Relaxed surfaces of Zr8Mo4CaSn3B20 (P-3m1)

Miller indices refer to the conventional cell with roughly a = 6.3 Å, c = 25.5 Å. A slab's termination, or an adsorbate's site, needn't be the most stable one. Unless it was free, the lattice is the bulk crystal's, which may come from another functional.

A (0001) slab (40 B, 2 Ca, 8 Mo, 6 Sn and 16 Zr atoms), relaxed in r2SCAN:
72
Lattice="6.3 0 0 -3.15 5.456 0 0 0 38.7855" pbc="T T F"
Ca 3.15 1.819 7.872
Sn 0 1.794 8.525
Sn -1.596 4.559 8.525
Sn 1.596 4.559 8.525
Mo -1.545 2.745 10.837
Mo 1.545 2.745 10.837
Mo 0 5.421 10.837
Mo 0 0 10.861
B 1.578 0.911 12.245
B 4.722 0.911 12.245
B 3.15 1.819 12.213
B 3.15 3.634 12.245
B 0 1.823 12.263
B 0 3.637 12.264
B -1.571 4.545 12.263
B 1.571 4.545 12.263
Zr 0 0 14.04
Zr 3.15 0.002 14.034
Zr 1.577 2.727 14.034
Zr 4.723 2.727 14.034
B 1.575 0.909 15.827
B 4.725 0.909 15.827
B 0 1.819 15.826
B 3.15 1.819 15.825
B 0 3.637 15.826
B 3.15 3.638 15.827
B -1.575 4.547 15.826
B 1.575 4.547 15.826
Zr 0 0 17.615
Zr 3.15 0 17.614
Zr -1.575 2.728 17.614
Zr 1.575 2.728 17.614
B 1.575 0.909 19.393
B 4.725 0.909 19.393
B 0 1.819 19.392
B 3.15 1.819 19.392
B 0 3.637 19.393
B 3.15 3.637 19.393
B -1.575 4.547 19.392
B 1.575 4.547 19.392
Zr 0 0 21.171
Zr 3.15 0 21.171
Zr -1.575 2.728 21.171
Zr 1.575 2.728 21.171
B 1.575 0.909 22.96
B 4.725 0.909 22.96
B 0 1.818 22.958
B 3.15 1.819 22.959
B 0 3.637 22.96
B 3.15 3.637 22.96
B -1.575 4.547 22.958
B 1.575 4.547 22.958
Zr 0 0 24.746
Zr -1.573 2.729 24.751
Zr 1.573 2.729 24.751
Zr 0 5.454 24.751
B 1.579 0.911 26.522
B 4.721 0.911 26.522
B 0 1.822 26.541
B 3.15 1.819 26.521
B 3.15 3.633 26.522
B -1.572 4.545 26.541
B 1.572 4.545 26.541
B 0 3.637 26.573
Mo 0 0 27.925
Mo 3.15 0.035 27.948
Mo 1.605 2.711 27.948
Mo 4.695 2.711 27.948
Sn 1.554 0.897 30.261
Sn 4.746 0.897 30.261
Sn 3.15 3.662 30.261
Ca 0 3.637 30.913

A (0001) slab with CO added as an adsorbate (40 B, 1 C, 2 Ca, 8 Mo, 1 O, 6 Sn and 16 Zr atoms), relaxed in r2SCAN with the first 64 atoms held:
74
Lattice="6.3 0 0 -3.15 5.456 0 0 0 38.7855" pbc="T T F"
Ca 3.15 1.819 6.622
Sn 0 1.794 7.275
Sn -1.596 4.559 7.275
Sn 1.596 4.559 7.275
Mo 0 0 9.611
Mo -1.545 2.745 9.587
Mo 1.545 2.745 9.587
Mo 0 5.421 9.587
B 1.578 0.911 10.995
B 4.722 0.911 10.995
B 0 1.823 11.013
B 3.15 1.819 10.963
B 0 3.637 11.014
B 3.15 3.634 10.995
B -1.571 4.545 11.013
B 1.571 4.545 11.013
Zr 0 0 12.79
Zr 3.15 0.002 12.784
Zr 1.577 2.727 12.784
Zr 4.723 2.727 12.784
B 1.575 0.909 14.577
B 4.725 0.909 14.577
B 0 1.819 14.576
B 3.15 1.819 14.575
B 0 3.637 14.576
B 3.15 3.638 14.577
B -1.575 4.547 14.576
B 1.575 4.547 14.576
Zr 0 0 16.365
Zr 3.15 0 16.364
Zr -1.575 2.728 16.364
Zr 1.575 2.728 16.364
B 1.575 0.909 18.143
B 4.725 0.909 18.143
B 0 1.819 18.142
B 3.15 1.819 18.142
B 0 3.637 18.143
B 3.15 3.637 18.143
B -1.575 4.547 18.142
B 1.575 4.547 18.142
Zr 0 0 19.921
Zr 3.15 0 19.921
Zr -1.575 2.728 19.921
Zr 1.575 2.728 19.921
B 1.575 0.909 21.71
B 4.725 0.909 21.71
B 0 1.818 21.708
B 3.15 1.819 21.709
B 0 3.637 21.71
B 3.15 3.637 21.71
B -1.575 4.547 21.708
B 1.575 4.547 21.708
Zr 0 0 23.496
Zr -1.573 2.729 23.501
Zr 1.573 2.729 23.501
Zr 0 5.454 23.501
B 1.579 0.911 25.272
B 4.721 0.911 25.272
B 0 1.822 25.291
B 3.15 1.819 25.271
B 0 3.637 25.323
B 3.15 3.633 25.272
B -1.572 4.545 25.291
B 1.572 4.545 25.291
Mo 3.15 0.037 26.702
Mo 1.607 2.711 26.702
Mo 4.693 2.711 26.702
Mo -3.15 5.455 26.672
Sn 1.562 0.901 28.998
Sn 4.738 0.901 28.998
Sn 3.15 3.66 29.007
Ca 0 3.618 29.729
C 0 2.241 31.92
O 0 1.575 32.836

A (0001) slab with CO added as an adsorbate (40 B, 1 C, 2 Ca, 8 Mo, 1 O, 6 Sn and 16 Zr atoms), relaxed in r2SCAN with the first 64 atoms held:
74
Lattice="6.3 0 0 -3.15 5.456 0 0 0 38.7855" pbc="T T F"
Ca 3.15 1.819 6.622
Sn 0 1.794 7.275
Sn -1.596 4.559 7.275
Sn 1.596 4.559 7.275
Mo 0 0 9.611
Mo -1.545 2.745 9.587
Mo 1.545 2.745 9.587
Mo 0 5.421 9.587
B 1.578 0.911 10.995
B 4.722 0.911 10.995
B 0 1.823 11.013
B 3.15 1.819 10.963
B 0 3.637 11.014
B 3.15 3.634 10.995
B -1.571 4.545 11.013
B 1.571 4.545 11.013
Zr 0 0 12.79
Zr 3.15 0.002 12.784
Zr 1.577 2.727 12.784
Zr 4.723 2.727 12.784
B 1.575 0.909 14.577
B 4.725 0.909 14.577
B 0 1.819 14.576
B 3.15 1.819 14.575
B 0 3.637 14.576
B 3.15 3.638 14.577
B -1.575 4.547 14.576
B 1.575 4.547 14.576
Zr 0 0 16.365
Zr 3.15 0 16.364
Zr -1.575 2.728 16.364
Zr 1.575 2.728 16.364
B 1.575 0.909 18.143
B 4.725 0.909 18.143
B 0 1.819 18.142
B 3.15 1.819 18.142
B 0 3.637 18.143
B 3.15 3.637 18.143
B -1.575 4.547 18.142
B 1.575 4.547 18.142
Zr 0 0 19.921
Zr 3.15 0 19.921
Zr -1.575 2.728 19.921
Zr 1.575 2.728 19.921
B 1.575 0.909 21.71
B 4.725 0.909 21.71
B 0 1.818 21.708
B 3.15 1.819 21.709
B 0 3.637 21.71
B 3.15 3.637 21.71
B -1.575 4.547 21.708
B 1.575 4.547 21.708
Zr 0 0 23.496
Zr -1.573 2.729 23.501
Zr 1.573 2.729 23.501
Zr 0 5.454 23.501
B 1.579 0.911 25.272
B 4.721 0.911 25.272
B 0 1.822 25.291
B 3.15 1.819 25.271
B 0 3.637 25.323
B 3.15 3.633 25.272
B -1.572 4.545 25.291
B 1.572 4.545 25.291
Mo 3.15 0.036 26.701
Mo 1.606 2.711 26.702
Mo 4.694 2.711 26.702
Mo 3.15 5.454 26.672
Sn 1.557 0.9 28.998
Sn 4.741 0.9 28.998
Sn 3.149 3.658 29.007
Ca -0.001 3.636 29.725
C -0.004 1.717 32.215
O -0.008 2.86 32.166

A (0001) slab with CO added as an adsorbate (40 B, 1 C, 2 Ca, 8 Mo, 1 O, 6 Sn and 16 Zr atoms), relaxed in HSE06+D4 with the first 64 atoms held:
74
Lattice="6.3 0 0 -3.15 5.456 0 0 0 38.7855" pbc="T T F"
Ca 3.15 1.819 6.622
Sn 0 1.794 7.275
Sn -1.596 4.559 7.275
Sn 1.596 4.559 7.275
Mo 0 0 9.611
Mo -1.545 2.745 9.587
Mo 1.545 2.745 9.587
Mo 0 5.421 9.587
B 1.578 0.911 10.995
B 4.722 0.911 10.995
B 0 1.823 11.013
B 3.15 1.819 10.963
B 0 3.637 11.014
B 3.15 3.634 10.995
B -1.571 4.545 11.013
B 1.571 4.545 11.013
Zr 0 0 12.79
Zr 3.15 0.002 12.784
Zr 1.577 2.727 12.784
Zr 4.723 2.727 12.784
B 1.575 0.909 14.577
B 4.725 0.909 14.577
B 0 1.819 14.576
B 3.15 1.819 14.575
B 0 3.637 14.576
B 3.15 3.638 14.577
B -1.575 4.547 14.576
B 1.575 4.547 14.576
Zr 0 0 16.365
Zr 3.15 0 16.364
Zr -1.575 2.728 16.364
Zr 1.575 2.728 16.364
B 1.575 0.909 18.143
B 4.725 0.909 18.143
B 0 1.819 18.142
B 3.15 1.819 18.142
B 0 3.637 18.143
B 3.15 3.637 18.143
B -1.575 4.547 18.142
B 1.575 4.547 18.142
Zr 0 0 19.921
Zr 3.15 0 19.921
Zr -1.575 2.728 19.921
Zr 1.575 2.728 19.921
B 1.575 0.909 21.71
B 4.725 0.909 21.71
B 0 1.818 21.708
B 3.15 1.819 21.709
B 0 3.637 21.71
B 3.15 3.637 21.71
B -1.575 4.547 21.708
B 1.575 4.547 21.708
Zr 0 0 23.496
Zr -1.573 2.729 23.501
Zr 1.573 2.729 23.501
Zr 0 5.454 23.501
B 1.579 0.911 25.272
B 4.721 0.911 25.272
B 0 1.822 25.291
B 3.15 1.819 25.271
B 0 3.637 25.323
B 3.15 3.633 25.272
B -1.572 4.545 25.291
B 1.572 4.545 25.291
Mo 3.15 5.454 26.635
Mo 3.15 0.038 26.662
Mo 1.608 2.71 26.663
Mo 4.692 2.71 26.663
Sn 1.562 0.896 28.918
Sn 4.738 0.896 28.918
Sn 3.15 3.654 28.931
Ca 0 3.603 29.625
C 0 2.182 31.804
O 0 1.502 32.7
